Relaxed structures from a DFT study of these cases:
- solid Ga(C9H21Sb)(tBu)3 (C9H21Sb has SMILES C[CH](C)[Sb]([CH](C)C)[CH](C)C); molecular crystal, 4 formula units per primitive cell
- gaseous Ga(C9H21Sb)(tBu)3 (C9H21Sb has SMILES C[CH](C)[Sb]([CH](C)C)[CH](C)C); 4 formula units per primitive cell

They can include metastable forms, forms that only their symmetry keeps from distorting, and reference structures, such as a clean host or a free molecule. Many lattices were held, and may come from another functional.

The crystal (GaC21SbH48), relaxed in rev-vdW-DF2 with the lattice free:
{"group": "P2_1/c", "cell": {"a": 13.456, "b": 8.984, "c": 19.964, "beta": 91.55}, "sites": [["C", "4e", 0.0263, 0.6164, 0.8938], ["C", "4e", 0.0552, 0.6117, 0.3966], ["C", "4e", 0.0651, 0.7446, 0.0026], ["C", "4e", 0.0775, 0.6895, 0.6924], ["C", "4e", 0.0881, 0.7399, 0.9276], ["C", "4e", 0.1642, 0.175, 0.2679], ["C", "4e", 0.1856, 0.7404, 0.6972], ["C", "4e", 0.1929, 0.591, 0.2053], ["C", "4e", 0.2125, 0.1087, 0.4727], ["C", "4e", 0.2628, 0.1062, 0.2477], ["C", "4e", 0.2818, 0.1296, 0.1733], ["C", "4e", 0.291, 0.514, 0.9691], ["C", "4e", 0.3009, 0.5358, 0.4968], ["C", "4e", 0.3075, 0.0033, 0.8737], ["C", "4e", 0.3192, 0.561, 0.0411], ["C", "4e", 0.3267, 0.6099, 0.43], ["C", "4e", 0.3834, 0.051, 0.4371], ["C", "4e", 0.4208, 0.6915, 0.7504], ["C", "4e", 0.4307, 0.7193, 0.6756], ["C", "4e", 0.4379, 0.6474, 0.432], ["C", "4e", 0.4963, 0.5774, 0.7765], ["Ga", "4e", 0.2384, 0.7032, 0.9214], ["H", "4e", 0.0152, 0.2329, 0.9906], ["H", "4e", 0.0262, 0.0971, 0.0975], ["H", "4e", 0.038, 0.7149, 0.7387], ["H", "4e", 0.038, 0.7484, 0.6509], ["H", "4e", 0.0391, 0.6099, 0.8394], ["H", "4e", 0.0419, 0.5056, 0.9152], ["H", "4e", 0.0543, 0.1388, 0.6004], ["H", "4e", 0.0696, 0.6062, 0.3424], ["H", "4e", 0.0703, 0.5696, 0.6825], ["H", "4e", 0.0824, 0.6385, 0.0282], ["H", "4e", 0.0916, 0.515, 0.4208], ["H", "4e", 0.1011, 0.1278, 0.2386], ["H", "4e", 0.1065, 0.6663, 0.5293], ["H", "4e", 0.1446, 0.0713, 0.4973], ["H", "4e", 0.1491, 0.1585, 0.3213], ["H", "4e", 0.1545, 0.5348, 0.1627], ["H", "4e", 0.1566, 0.5541, 0.2514], ["H", "4e", 0.1646, 0.204, 0.7582], ["H", "4e", 0.1904, 0.1523, 0.4228], ["H", "4e", 0.2231, 0.0027, 0.9972], ["H", "4e", 0.2247, 0.7049, 0.652], ["H", "4e", 0.2276, 0.0692, 0.1409], ["H", "4e", 0.2291, 0.0385, 0.8695], ["H", "4e", 0.2424, 0.2044, 0.5022], ["H", "4e", 0.2557, 0.6096, 0.0672], ["H", "4e", 0.2702, 0.5501, 0.2077], ["H", "4e", 0.274, 0.2492, 0.1606], ["H", "4e", 0.3131, 0.611, 0.54], ["H", "4e", 0.3238, 0.1571, 0.278], ["H", "4e", 0.3285, 0.5403, 0.3243], ["H", "4e", 0.3446, 0.0376, 0.5708], ["H", "4e", 0.3485, 0.0637, 0.0058], ["H", "4e", 0.3528, 0.105, 0.883], ["H", "4e", 0.3569, 0.0952, 0.1592], ["H", "4e", 0.3672, 0.0916, 0.3857], ["H", "4e", 0.3804, 0.6424, 0.0428], ["H", "4e", 0.3822, 0.6906, 0.157], ["H", "4e", 0.4112, 0.1484, 0.4665], ["H", "4e", 0.4144, 0.6191, 0.6455], ["H", "4e", 0.4276, 0.1126, 0.7361], ["H", "4e", 0.4323, 0.7031, 0.2778], ["H", "4e", 0.4449, 0.5297, 0.935], ["H", "4e", 0.4593, 0.7198, 0.4746], ["H", "4e", 0.4616, 0.7035, 0.3859], ["H", "4e", 0.4825, 0.5439, 0.4373], ["H", "4e", 0.4834, 0.0318, 0.2528], ["H", "4e", 0.492, 0.2482, 0.335], ["H", "4e", 0.4946, 0.5622, 0.8311], ["Sb", "4e", 0.2687, 0.63, 0.7804]]}

A free molecule (21 C, 1 Ga, 48 H and 1 Sb atoms), relaxed in rev-vdW-DF2:
71
pbc="F F F"
H 1.227 2.816 1.576
H 1.226 1.18 2.269
H 2.671 2.206 2.419
H 3.817 -0.253 -0.111
H 2.744 -0.656 1.251
H 4.101 0.471 1.489
H 3.744 2.082 -1.175
H 2.709 3.348 -0.472
H 4.107 2.734 0.44
H 3.518 0.024 -2.401
H 2.483 0.904 -3.552
H 2.926 -0.791 -3.866
H 0.03 0.143 -3.89
H -0.662 -1.131 -2.862
H 0.563 -1.541 -4.086
H 2.544 -1.886 -0.966
H 2.04 -2.651 -2.493
H 0.854 -2.386 -1.199
H 0.595 3.971 -0.275
H -0.877 3.218 0.385
H -0.995 4.362 -0.97
H -2.262 2.775 -2.347
H -2.227 1.592 -1.022
H -1.685 1.119 -2.654
H 1.428 3.33 -2.632
H 0.466 2.222 -3.639
H -0.179 3.823 -3.214
H -3.025 -0.585 -1.594
H -3.865 -2.149 -1.689
H -4.032 -1.145 -0.237
H -1.689 -4.04 0.722
H -3.106 -4.119 -0.342
H -3.205 -3.239 1.193
H 0.473 -3.708 0.854
H 1.133 -3.923 2.492
H 1.78 -2.655 1.429
H -0.323 -0.81 4.03
H 1.297 -0.874 3.295
H 0.723 -2.219 4.302
H -3.81 -1.462 2.203
H -4.092 -0.099 3.306
H -2.696 -1.163 3.559
H -1.317 2.118 2.085
H -1.272 1.098 3.535
H -2.739 2.018 3.15
H -1.43 -2.482 -1.217
H -1.076 -2.731 2.606
H -3.108 0.655 1.093
C 1.845 1.92 1.734
C 3.309 0.162 0.774
C 3.281 2.435 -0.239
C 2.646 -0.073 -3.067
C 0.269 -0.777 -3.336
C 1.727 -1.938 -1.701
C -0.381 3.539 -0.545
C -1.677 1.935 -1.915
C 0.407 2.963 -2.827
C -3.318 -1.47 -1.011
C -2.542 -3.46 0.343
C 0.855 -3.168 1.734
C 0.408 -1.475 3.548
C -3.307 -0.675 2.783
C -1.913 1.434 2.706
C 2.414 1.355 0.429
C 1.399 -0.575 -2.32
C -0.262 2.4 -1.561
C -2.119 -2.197 -0.404
C -0.158 -2.189 2.323
C -2.476 0.259 1.907
Ga 0.939 0.856 -0.911
Sb -0.872 -0.773 0.774
